Relaxed structures: Cmcm HfSi2(010) on Fm-3m MgO(100)

5 cells of HfSi2(010) on 8 of MgO(100), with [201] along [001]; the film is strained by +2.9% and +2.6% in the plane and −1.8% along its normal. The learned potential PET-MAD placed the film on the substrate, for up to three pairs of terminations. DFT then relaxed up to 6 Å on each side of the interface, with the rest of the substrate held and the rest of the film rigid, and the same atoms of each slab alone.

The interface (20 Hf, 72 Mg, 72 O and 40 Si atoms), relaxed in r2SCAN+rVV10:
204
Lattice="5.9181 5.9181 0 -5.9181 5.9181 0 0 0 44.8" pbc="T T F"
O 1.477 1.479 6.666
Mg -0.003 2.959 6.682
Mg 2.956 2.959 6.682
O -1.482 4.438 6.666
O 1.477 4.438 6.666
O 4.436 4.438 6.666
Mg -2.962 5.918 6.682
Mg -0.003 5.918 6.682
Mg 2.956 5.918 6.682
Mg 5.915 5.918 6.682
O -1.482 7.397 6.666
O 1.477 7.398 6.666
O 4.436 7.397 6.666
Mg -0.003 8.877 6.682
Mg 2.956 8.877 6.682
O 1.477 10.357 6.666
Mg 1.477 1.479 8.77
O -0.003 2.958 8.789
O 2.956 2.959 8.789
Mg -1.482 4.439 8.77
Mg 1.477 4.439 8.77
Mg 4.436 4.439 8.77
O -2.962 5.918 8.789
O -0.003 5.918 8.789
O 2.956 5.918 8.789
O 5.915 5.918 8.789
Mg -1.482 7.397 8.77
Mg 1.477 7.397 8.77
Mg 4.436 7.397 8.77
O -0.003 8.877 8.789
O 2.956 8.877 8.789
Mg 1.477 10.357 8.77
O 1.478 1.479 10.882
Mg -0.002 2.959 10.864
Mg 2.957 2.959 10.864
O -1.481 4.438 10.882
O 1.478 4.438 10.882
O 4.437 4.438 10.882
Mg -2.961 5.918 10.864
Mg -0.002 5.918 10.864
Mg 2.957 5.918 10.864
Mg 5.916 5.918 10.864
O -1.481 7.397 10.882
O 1.478 7.397 10.882
O 4.437 7.397 10.882
Mg -0.002 8.877 10.864
Mg 2.957 8.877 10.864
O 1.478 10.356 10.882
O 0 0 12.964
Mg -1.48 1.48 12.964
Mg 1.48 1.48 12.964
O -2.959 2.959 12.964
O 0 2.959 12.964
O 2.959 2.959 12.964
Mg -4.439 4.439 12.964
Mg -1.48 4.439 12.964
Mg 1.479 4.439 12.964
Mg 4.439 4.439 12.964
O -2.959 5.918 12.964
O 0 5.918 12.964
O 2.959 5.918 12.964
Mg -1.48 7.398 12.964
Mg 1.479 7.398 12.964
O 0 8.877 12.964
Mg 0 0 15.057
O -1.48 1.48 15.057
O 1.48 1.48 15.057
Mg -2.959 2.959 15.057
Mg 0 2.959 15.057
Mg 2.959 2.959 15.057
O -4.439 4.439 15.057
O -1.48 4.439 15.057
O 1.479 4.439 15.057
O 4.439 4.439 15.057
Mg -2.959 5.918 15.057
Mg 0 5.918 15.057
Mg 2.959 5.918 15.057
O -1.48 7.398 15.057
O 1.479 7.398 15.057
Mg 0 8.877 15.057
O 0 0 17.149
Mg -1.48 1.48 17.149
Mg 1.48 1.48 17.149
O -2.959 2.959 17.149
O 0 2.959 17.149
O 2.959 2.959 17.149
Mg -4.439 4.439 17.149
Mg -1.48 4.439 17.149
Mg 1.479 4.439 17.149
Mg 4.439 4.439 17.149
O -2.959 5.918 17.149
O 0 5.918 17.149
O 2.959 5.918 17.149
Mg -1.48 7.398 17.149
Mg 1.479 7.398 17.149
O 0 8.877 17.149
Mg -0.001 0.007 19.246
O -1.48 4.439 19.25
O 4.439 4.438 19.233
Mg 2.951 5.917 19.246
Mg -2.958 8.87 19.246
Mg 0.008 8.878 19.247
O 1.479 1.479 19.255
Mg -2.962 2.965 19.255
Mg -0.008 2.957 19.254
O -4.432 4.447 19.251
O 1.473 4.43 19.251
Mg -2.952 5.92 19.254
Mg 0.002 5.912 19.255
O -1.471 7.392 19.251
O 1.479 7.397 19.256
O 4.429 7.403 19.251
Mg 1.48 1.479 21.35
Mg -1.48 4.438 21.347
Mg 4.439 4.438 21.288
O 2.943 5.902 21.328
O 5.903 5.931 21.325
O -2.944 8.864 21.325
O 0.015 8.893 21.329
O -2.954 2.992 21.385
O -0.035 2.964 21.382
Mg 1.453 4.41 21.365
Mg -4.413 4.467 21.366
O -2.924 5.913 21.383
O -0.006 5.885 21.385
Mg -1.449 7.374 21.366
Mg 1.479 7.397 21.356
Mg 4.408 7.421 21.365
Mg -0.034 0.069 23.38
O 1.48 1.48 23.41
O 4.438 4.438 23.361
Mg 2.886 5.879 23.384
O 1.48 7.397 23.426
O 4.357 7.379 23.45
Mg -2.926 8.808 23.379
Mg 0.073 8.916 23.386
O 1.488 4.351 23.453
O -4.449 4.526 23.456
O -1.398 7.415 23.454
Mg 0.001 2.901 23.584
Mg 0.052 5.921 23.601
Mg -2.962 5.976 23.587
Mg 2.907 8.872 23.6
O -1.481 4.437 23.851
Si 4.436 4.435 25.282
Hf -1.482 4.434 26.132
Hf 2.081 3.39 26.235
Hf -5.046 5.477 26.235
Hf 3.394 6.768 26.228
Hf -0.442 8.017 26.224
Si -0.235 2.049 26.631
Si -2.731 6.817 26.634
Si 0.888 5.695 26.669
Si 2.065 9.091 26.669
Si 2.77 5.037 28.186
Si 0.18 9.747 28.185
Si 1.475 1.474 28.269
Si -2.031 2.667 28.261
Si -0.934 6.2 28.261
Hf 0.317 3.852 29.016
Hf -3.283 5.014 29.015
Hf 1.476 7.393 29.019
Hf 5.049 6.241 29.064
Hf -2.098 8.544 29.064
Si -0.3 2.066 31.105
Si 2.068 3.249 31.096
Si -1.483 4.433 31.096
Si 4.435 4.434 31.105
Si -5.034 5.616 31.096
Si 0.884 5.617 31.105
Si -2.667 6.801 31.105
Si 3.252 6.8 31.096
Si -0.299 7.984 31.096
Si 2.068 9.168 31.105
Hf 1.473 1.474 33.178
Hf -2.078 2.657 33.178
Hf 2.657 5.025 33.178
Hf -0.894 6.208 33.178
Hf 0.29 9.759 33.178
Si 0.29 3.841 33.905
Si -3.26 5.024 33.905
Si 5.025 6.208 33.905
Si 1.474 7.392 33.905
Si -2.077 8.575 33.905
Si 2.065 3.249 35.469
Si -1.486 4.432 35.469
Si -5.037 5.616 35.469
Si 3.249 6.799 35.469
Si -0.302 7.983 35.469
Hf -0.303 2.065 36.073
Hf 4.431 4.432 36.073
Hf 0.88 5.615 36.073
Hf -2.671 6.799 36.073
Hf 2.064 9.166 36.073
Si 1.47 1.476 38.184
Si -2.081 2.66 38.184
Si 0.298 3.84 38.187
Si -3.253 5.024 38.187
Si 2.654 5.027 38.184
Si -0.897 6.211 38.184
Si 5.032 6.207 38.187
Si 1.482 7.391 38.187
Si -2.069 8.575 38.187
Si 0.287 9.762 38.184

The strained slab of Cmcm HfSi2(010) alone (20 Hf and 40 Si atoms), relaxed in r2SCAN+rVV10:
60
Lattice="5.9181 5.9181 0 -5.9181 5.9181 0 0 0 25.92" pbc="T T F"
Si -1.488 10.347 6.47
Hf 2.193 3.318 7.391
Hf -5.168 5.539 7.391
Hf 3.329 6.679 7.404
Hf -0.388 8.096 7.404
Hf -1.488 4.428 7.485
Si -0.268 2.064 7.764
Si 0.876 5.645 7.821
Si -2.708 6.792 7.763
Si 2.065 9.13 7.822
Si 2.718 5.015 9.396
Si -4.447 7.388 9.42
Si 0.223 9.761 9.396
Si -2.062 2.652 9.451
Si -0.915 6.205 9.45
Hf 0.311 3.836 10.209
Hf -3.288 5.021 10.209
Hf 5.045 6.249 10.237
Hf 1.471 7.388 10.218
Hf -2.104 8.527 10.237
Si -0.304 2.062 12.291
Si 2.063 3.245 12.282
Si -1.487 4.428 12.282
Si 4.43 4.429 12.291
Si -5.038 5.612 12.282
Si 0.879 5.613 12.291
Si -2.672 6.797 12.291
Si 3.247 6.796 12.282
Si -0.304 7.979 12.282
Si 2.063 9.164 12.291
Hf 1.469 1.469 14.364
Hf -2.082 2.653 14.364
Hf 2.652 5.02 14.364
Hf -0.899 6.204 14.364
Hf 0.285 9.755 14.364
Si 0.286 3.837 15.091
Si -3.265 5.02 15.091
Si 5.02 6.204 15.091
Si 1.469 7.388 15.091
Si -2.082 8.571 15.091
Si 2.06 3.244 16.654
Si -1.491 4.428 16.654
Si -5.041 5.612 16.654
Si 3.244 6.795 16.654
Si -0.307 7.979 16.654
Hf -0.308 2.06 17.259
Hf 4.427 4.428 17.259
Hf 0.876 5.611 17.259
Hf -2.675 6.795 17.259
Hf 2.059 9.162 17.259
Si 1.466 1.472 19.369
Si -2.085 2.656 19.369
Si 0.293 3.836 19.373
Si -3.258 5.019 19.373
Si 2.649 5.023 19.369
Si -0.902 6.207 19.369
Si 5.028 6.203 19.373
Si 1.477 7.387 19.373
Si -2.074 8.57 19.373
Si 0.282 9.758 19.369

The interface (20 Hf, 72 Mg, 72 O and 40 Si atoms), relaxed in r2SCAN+rVV10:
204
Lattice="5.9181 5.9181 0 -5.9181 5.9181 0 0 0 46.08" pbc="T T F"
O 1.477 1.479 7.106
Mg -0.003 2.959 7.122
Mg 2.956 2.959 7.122
O -1.482 4.438 7.106
O 1.477 4.438 7.106
O 4.436 4.438 7.106
Mg -2.962 5.918 7.122
Mg -0.003 5.918 7.122
Mg 2.956 5.918 7.122
Mg 5.915 5.918 7.122
O -1.482 7.397 7.106
O 1.477 7.398 7.106
O 4.436 7.397 7.106
Mg -0.003 8.877 7.122
Mg 2.956 8.877 7.122
O 1.477 10.357 7.106
Mg 1.477 1.479 9.21
O -0.003 2.958 9.229
O 2.956 2.959 9.229
Mg -1.482 4.439 9.21
Mg 1.477 4.439 9.21
Mg 4.436 4.439 9.21
O -2.962 5.918 9.229
O -0.003 5.918 9.229
O 2.956 5.918 9.229
O 5.915 5.918 9.229
Mg -1.482 7.397 9.21
Mg 1.477 7.397 9.21
Mg 4.436 7.397 9.21
O -0.003 8.877 9.229
O 2.956 8.877 9.229
Mg 1.477 10.357 9.21
O 1.478 1.479 11.322
Mg -0.002 2.959 11.304
Mg 2.957 2.959 11.304
O -1.481 4.438 11.322
O 1.478 4.438 11.322
O 4.437 4.438 11.322
Mg -2.961 5.918 11.304
Mg -0.002 5.918 11.304
Mg 2.957 5.918 11.304
Mg 5.916 5.918 11.304
O -1.481 7.397 11.322
O 1.478 7.397 11.322
O 4.437 7.397 11.322
Mg -0.002 8.877 11.304
Mg 2.957 8.877 11.304
O 1.478 10.356 11.322
O 0 0 13.405
Mg -1.48 1.48 13.405
Mg 1.48 1.48 13.405
O -2.959 2.959 13.405
O 0 2.959 13.405
O 2.959 2.959 13.405
Mg -4.439 4.439 13.405
Mg -1.48 4.439 13.405
Mg 1.479 4.439 13.405
Mg 4.439 4.439 13.405
O -2.959 5.918 13.405
O 0 5.918 13.405
O 2.959 5.918 13.405
Mg -1.48 7.398 13.405
Mg 1.479 7.398 13.405
O 0 8.877 13.405
Mg 0 0 15.497
O -1.48 1.48 15.497
O 1.48 1.48 15.497
Mg -2.959 2.959 15.497
Mg 0 2.959 15.497
Mg 2.959 2.959 15.497
O -4.439 4.439 15.497
O -1.48 4.439 15.497
O 1.479 4.439 15.497
O 4.439 4.439 15.497
Mg -2.959 5.918 15.497
Mg 0 5.918 15.497
Mg 2.959 5.918 15.497
O -1.48 7.398 15.497
O 1.479 7.398 15.497
Mg 0 8.877 15.497
O 0 0 17.589
Mg -1.48 1.48 17.589
Mg 1.48 1.48 17.589
O -2.959 2.959 17.589
O 0 2.959 17.589
O 2.959 2.959 17.589
Mg -4.439 4.439 17.589
Mg -1.48 4.439 17.589
Mg 1.479 4.439 17.589
Mg 4.439 4.439 17.589
O -2.959 5.918 17.589
O 0 5.918 17.589
O 2.959 5.918 17.589
Mg -1.48 7.398 17.589
Mg 1.479 7.398 17.589
O 0 8.877 17.589
Mg 0.003 0.004 19.695
O 1.48 1.48 19.686
Mg -2.956 2.964 19.685
Mg 0.004 2.956 19.695
Mg 2.956 2.955 19.695
O -1.479 4.439 19.697
O 1.481 4.443 19.69
O 4.439 4.439 19.697
Mg -2.962 5.921 19.695
Mg -0.003 5.914 19.685
Mg 2.964 5.915 19.685
O -1.475 7.397 19.691
O 1.48 7.398 19.669
O 4.434 7.399 19.691
Mg -0.004 8.88 19.685
O 1.479 10.352 19.69
Mg 1.48 7.398 21.7
O 0 0.002 21.786
Mg -1.477 1.483 21.803
Mg 1.48 1.48 21.802
O 0.002 2.959 21.786
Mg -4.441 4.441 21.804
Mg -1.479 4.439 21.794
Mg 1.483 4.436 21.803
Mg 4.439 4.439 21.792
O -2.961 5.918 21.787
O 0.028 5.941 21.806
O 2.936 5.946 21.805
Mg -1.482 7.394 21.803
O 0.024 8.849 21.806
O -2.959 8.875 21.785
O 2.931 8.854 21.806
O -1.479 4.439 23.849
O 4.439 4.439 23.846
O 1.481 1.48 23.933
Mg -0.003 2.943 23.922
Mg -2.924 3.024 23.916
Mg 2.945 2.962 23.918
O 1.492 4.459 23.875
Mg -5.903 5.915 23.918
Mg -2.955 5.934 23.922
Mg -0.034 5.853 23.916
Mg 3.025 5.884 23.913
O -1.458 7.387 23.874
O 4.419 7.408 23.873
Mg -0.065 8.912 23.914
O 1.467 10.337 23.876
O 1.482 7.398 24.306
Si 1.488 7.398 26.126
Si 0.281 3.863 26.884
Si -3.217 5.021 26.887
Si 5.024 6.19 26.889
Si -2.041 8.61 26.886
Hf -4.427 7.401 27.229
Hf -2.067 2.642 27.297
Hf 2.649 5.042 27.297
Hf -0.87 6.241 27.299
Hf 0.334 9.759 27.295
Si -0.282 2.079 29.33
Si 2.087 3.255 29.34
Si -1.468 4.441 29.343
Si -5.022 5.628 29.339
Si 0.892 5.626 29.333
Si -2.653 6.805 29.33
Si 3.267 6.803 29.343
Si -0.284 7.998 29.343
Si 2.091 9.175 29.333
Si -1.467 10.36 29.337
Hf 0.308 3.85 31.423
Hf -3.243 5.034 31.423
Hf 5.042 6.217 31.423
Hf 1.491 7.401 31.423
Hf -2.059 8.584 31.423
Si -2.059 2.666 32.15
Si 2.676 5.033 32.15
Si -0.875 6.217 32.15
Si -4.426 7.401 32.15
Si 0.308 9.768 32.15
Si -0.283 2.076 33.681
Si 0.901 5.627 33.681
Si -2.65 6.81 33.681
Si 2.085 9.177 33.681
Si -1.466 10.361 33.681
Hf 2.084 3.259 34.408
Hf -1.467 4.443 34.408
Hf -5.018 5.627 34.408
Hf 3.268 6.81 34.408
Hf -0.283 7.994 34.408
Si -2.061 2.671 36.505
Si 0.31 3.854 36.502
Si -3.241 5.037 36.502
Si 2.674 5.038 36.505
Si -0.877 6.222 36.505
Si 5.044 6.221 36.502
Si -4.428 7.405 36.505
Si 1.494 7.405 36.502
Si -2.057 8.588 36.502
Si 0.307 9.773 36.505
Hf -0.286 2.074 38.552
Hf 0.898 5.625 38.552
Hf -2.653 6.809 38.552
Hf 2.081 9.176 38.552
Hf -1.47 10.36 38.552
Si 2.083 3.258 39.191
Si -1.468 4.442 39.191
Si -5.019 5.626 39.191
Si 3.266 6.809 39.191
Si -0.285 7.993 39.191

The strained slab of Cmcm HfSi2(010) alone (20 Hf and 40 Si atoms), relaxed in r2SCAN+rVV10:
60
Lattice="5.9181 5.9181 0 -5.9181 5.9181 0 0 0 25.6" pbc="T T F"
Si 0.318 3.85 6.667
Si -3.232 5.034 6.668
Si 5.053 6.217 6.668
Si 1.502 7.401 6.663
Si -2.049 8.585 6.666
Hf -2.049 2.666 7.175
Hf 2.685 5.034 7.175
Hf -0.865 6.218 7.175
Hf -4.416 7.401 7.175
Hf 0.319 9.768 7.175
Si -0.273 2.075 9.223
Si 2.094 3.258 9.233
Si -1.457 4.442 9.233
Si -5.008 5.625 9.233
Si 0.91 5.625 9.223
Si -2.64 6.809 9.223
Si 3.278 6.809 9.233
Si -0.273 7.993 9.233
Si 2.094 9.177 9.223
Si -1.457 10.36 9.223
Hf 0.319 3.85 11.309
Hf -3.232 5.034 11.309
Hf 5.053 6.217 11.309
Hf 1.502 7.401 11.309
Hf -2.049 8.585 11.309
Si -2.048 2.667 12.037
Si 2.686 5.034 12.037
Si -0.864 6.217 12.037
Si -4.415 7.401 12.037
Si 0.319 9.768 12.037
Si -0.272 2.076 13.568
Si 0.912 5.627 13.568
Si -2.639 6.811 13.568
Si 2.095 9.178 13.568
Si -1.456 10.361 13.568
Hf 2.095 3.26 14.294
Hf -1.456 4.443 14.294
Hf -5.007 5.627 14.294
Hf 3.279 6.81 14.294
Hf -0.272 7.994 14.294
Si -2.05 2.671 16.391
Si 0.321 3.854 16.389
Si -3.23 5.038 16.389
Si 2.685 5.039 16.391
Si -0.866 6.222 16.391
Si 5.055 6.221 16.389
Si -4.417 7.406 16.391
Si 1.504 7.405 16.389
Si -2.047 8.588 16.389
Si 0.317 9.773 16.391
Hf -0.275 2.075 18.438
Hf 0.908 5.625 18.438
Hf -2.642 6.809 18.438
Hf 2.092 9.176 18.438
Hf -1.459 10.36 18.438
Si 2.093 3.259 19.077
Si -1.458 4.442 19.077
Si -5.008 5.626 19.077
Si 3.277 6.81 19.077
Si -0.274 7.993 19.077

The interface (20 Hf, 72 Mg, 72 O and 40 Si atoms), relaxed in r2SCAN+rVV10:
204
Lattice="5.9181 5.9181 0 -5.9181 5.9181 0 0 0 44.8" pbc="T T F"
O 1.477 1.479 6.676
Mg -0.003 2.959 6.692
Mg 2.956 2.959 6.692
O -1.482 4.438 6.676
O 1.477 4.438 6.676
O 4.436 4.438 6.676
Mg -2.962 5.918 6.692
Mg -0.003 5.918 6.692
Mg 2.956 5.918 6.692
Mg 5.915 5.918 6.692
O -1.482 7.397 6.676
O 1.477 7.398 6.676
O 4.436 7.397 6.676
Mg -0.003 8.877 6.692
Mg 2.956 8.877 6.692
O 1.477 10.357 6.676
Mg 1.477 1.479 8.781
O -0.003 2.958 8.8
O 2.956 2.959 8.8
Mg -1.482 4.439 8.781
Mg 1.477 4.439 8.781
Mg 4.436 4.439 8.781
O -2.962 5.918 8.8
O -0.003 5.918 8.8
O 2.956 5.918 8.8
O 5.915 5.918 8.8
Mg -1.482 7.397 8.781
Mg 1.477 7.397 8.781
Mg 4.436 7.397 8.781
O -0.003 8.877 8.8
O 2.956 8.877 8.8
Mg 1.477 10.357 8.781
O 1.478 1.479 10.893
Mg -0.002 2.959 10.875
Mg 2.957 2.959 10.875
O -1.481 4.438 10.893
O 1.478 4.438 10.893
O 4.437 4.438 10.893
Mg -2.961 5.918 10.875
Mg -0.002 5.918 10.875
Mg 2.957 5.918 10.875
Mg 5.916 5.918 10.875
O -1.481 7.397 10.893
O 1.478 7.397 10.893
O 4.437 7.397 10.893
Mg -0.002 8.877 10.875
Mg 2.957 8.877 10.875
O 1.478 10.356 10.893
O 0 0 12.975
Mg -1.48 1.48 12.975
Mg 1.48 1.48 12.975
O -2.959 2.959 12.975
O 0 2.959 12.975
O 2.959 2.959 12.975
Mg -4.439 4.439 12.975
Mg -1.48 4.439 12.975
Mg 1.479 4.439 12.975
Mg 4.439 4.439 12.975
O -2.959 5.918 12.975
O 0 5.918 12.975
O 2.959 5.918 12.975
Mg -1.48 7.398 12.975
Mg 1.479 7.398 12.975
O 0 8.877 12.975
Mg 0 0 15.068
O -1.48 1.48 15.068
O 1.48 1.48 15.068
Mg -2.959 2.959 15.068
Mg 0 2.959 15.068
Mg 2.959 2.959 15.068
O -4.439 4.439 15.068
O -1.48 4.439 15.068
O 1.479 4.439 15.068
O 4.439 4.439 15.068
Mg -2.959 5.918 15.068
Mg 0 5.918 15.068
Mg 2.959 5.918 15.068
O -1.48 7.398 15.068
O 1.479 7.398 15.068
Mg 0 8.877 15.068
O 0 0 17.16
Mg -1.48 1.48 17.16
Mg 1.48 1.48 17.16
O -2.959 2.959 17.16
O 0 2.959 17.16
O 2.959 2.959 17.16
Mg -4.439 4.439 17.16
Mg -1.48 4.439 17.16
Mg 1.479 4.439 17.16
Mg 4.439 4.439 17.16
O -2.959 5.918 17.16
O 0 5.918 17.16
O 2.959 5.918 17.16
Mg -1.48 7.398 17.16
Mg 1.479 7.398 17.16
O 0 8.877 17.16
O 1.479 1.48 19.242
O 1.479 7.398 19.223
Mg -2.955 2.963 19.26
Mg 0 2.959 19.269
Mg 2.958 2.96 19.269
O -4.438 4.438 19.262
O -1.48 4.439 19.277
O 1.479 4.44 19.262
O 4.438 4.439 19.277
Mg -5.917 5.917 19.269
Mg -2.96 5.918 19.269
Mg -0.004 5.914 19.26
Mg 2.962 5.913 19.261
O -1.479 7.398 19.262
O 4.438 7.397 19.262
Mg -0.004 8.882 19.261
Mg 1.479 7.397 21.227
Mg 1.479 1.48 21.291
O 0.022 2.937 21.377
O 2.932 2.939 21.38
Mg -1.48 4.438 21.37
Mg 1.48 4.446 21.401
Mg 4.438 4.439 21.373
O -5.892 5.939 21.38
O -2.982 5.941 21.376
O 0.031 5.949 21.378
O 2.924 5.949 21.377
Mg -1.474 7.403 21.393
Mg 4.432 7.393 21.394
O 0.034 8.847 21.377
O 2.927 8.845 21.377
Mg 1.479 10.349 21.4
O -1.48 4.438 23.379
O 4.438 4.439 23.37
O 1.464 4.462 23.429
O -1.46 7.398 23.406
O 4.418 7.398 23.406
O 1.493 10.333 23.427
Mg -0.064 3.01 23.54
Mg 3.011 3.022 23.546
Mg -2.896 5.867 23.537
Mg -0.052 11.774 23.544
Mg -2.9 3.011 23.561
Mg -0.062 5.865 23.559
Mg 3.02 5.861 23.605
Mg -0.063 8.935 23.601
O 1.48 1.48 23.894
O 1.48 7.397 24.251
Si -4.437 7.395 25.689
Si 1.45 7.393 26.005
Si -1.918 2.495 26.444
Si 0.293 3.508 26.412
Si 2.827 5.113 26.357
Si -3.228 5.373 26.402
Si 5.11 6.205 26.403
Si -1.006 6.383 26.441
Si -2.138 8.603 26.403
Si 0.141 9.685 26.352
Hf 0.899 5.579 28.303
Hf 2.082 9.209 28.287
Hf -1.47 10.356 28.481
Hf -0.332 2.056 28.6
Hf -2.601 6.82 28.591
Si 2.074 3.232 29.044
Si -5.01 5.641 29.042
Si -1.469 4.436 29.125
Si 3.225 6.816 29.093
Si -0.242 7.978 29.094
Si 0.331 3.857 30.669
Si -3.267 5.017 30.666
Si 5.04 6.205 30.675
Si 1.492 7.397 30.694
Si -2.058 8.588 30.675
Hf -2.06 2.662 31.375
Hf 2.675 5.03 31.375
Hf -0.876 6.213 31.375
Hf -4.427 7.397 31.375
Hf 0.307 9.764 31.375
Si -0.283 2.069 33.447
Si 0.901 5.62 33.447
Si -2.65 6.804 33.447
Si 2.085 9.171 33.447
Si -1.466 10.355 33.447
Si 2.084 3.254 33.456
Si -1.467 4.438 33.456
Si -5.018 5.621 33.456
Si 3.268 6.805 33.456
Si -0.283 7.988 33.456
Hf 0.306 3.842 35.502
Hf -3.245 5.026 35.502
Hf 5.04 6.209 35.502
Hf 1.49 7.393 35.502
Hf -2.061 8.577 35.502
Si -2.061 2.658 36.274
Si 2.674 5.025 36.274
Si -0.877 6.209 36.274
Si -4.428 7.392 36.274
Si 0.307 9.76 36.274
Si -0.288 2.068 38.062
Si 0.896 5.619 38.062
Si -2.655 6.803 38.062
Si 2.079 9.17 38.062
Si -1.472 10.354 38.062
Hf 2.08 3.253 38.227
Hf -1.471 4.436 38.227
Hf -5.022 5.62 38.227
Hf 3.263 6.804 38.227
Hf -0.288 7.987 38.227

The strained slab of Cmcm HfSi2(010) alone (20 Hf and 40 Si atoms), relaxed in r2SCAN+rVV10:
60
Lattice="5.9181 5.9181 0 -5.9181 5.9181 0 0 0 25.6" pbc="T T F"
Si -2.063 2.664 6.816
Si 0.306 3.848 6.833
Si -3.245 5.032 6.833
Si 2.671 5.031 6.816
Si -0.879 6.215 6.816
Si 5.04 6.216 6.833
Si -4.43 7.399 6.816
Si 1.489 7.399 6.833
Si -2.062 8.583 6.833
Si 0.304 9.766 6.816
Hf -0.287 2.072 8.973
Hf 0.897 5.623 8.973
Hf -2.654 6.806 8.973
Hf 2.08 9.174 8.973
Hf -1.47 10.357 8.973
Si 2.08 3.256 9.575
Si -1.47 4.439 9.575
Si -5.021 5.623 9.575
Si 3.264 6.806 9.575
Si -0.287 7.99 9.575
Si 0.305 3.847 11.157
Si -3.246 5.031 11.157
Si 5.039 6.215 11.157
Si 1.488 7.398 11.157
Si -2.062 8.582 11.157
Hf -2.062 2.664 11.875
Hf 2.672 5.031 11.875
Hf -0.879 6.215 11.875
Hf -4.429 7.398 11.875
Hf 0.305 9.765 11.875
Si -0.285 2.071 13.947
Si 0.899 5.622 13.947
Si -2.652 6.805 13.947
Si 2.082 9.172 13.947
Si -1.468 10.356 13.947
Si 2.082 3.255 13.956
Si -1.469 4.439 13.956
Si -5.02 5.622 13.956
Si 3.266 6.806 13.956
Si -0.285 7.99 13.956
Hf 0.304 3.844 16.002
Hf -3.247 5.027 16.002
Hf 5.038 6.211 16.002
Hf 1.487 7.394 16.002
Hf -2.063 8.578 16.002
Si -2.063 2.659 16.774
Si 2.672 5.027 16.774
Si -0.879 6.21 16.774
Si -4.43 7.394 16.774
Si 0.304 9.761 16.774
Si -0.29 2.07 18.562
Si 0.893 5.621 18.562
Si -2.657 6.804 18.562
Si 2.077 9.171 18.562
Si -1.474 10.355 18.562
Hf 2.077 3.254 18.727
Hf -1.473 4.438 18.727
Hf -5.024 5.622 18.727
Hf 3.261 6.805 18.727
Hf -0.29 7.989 18.727
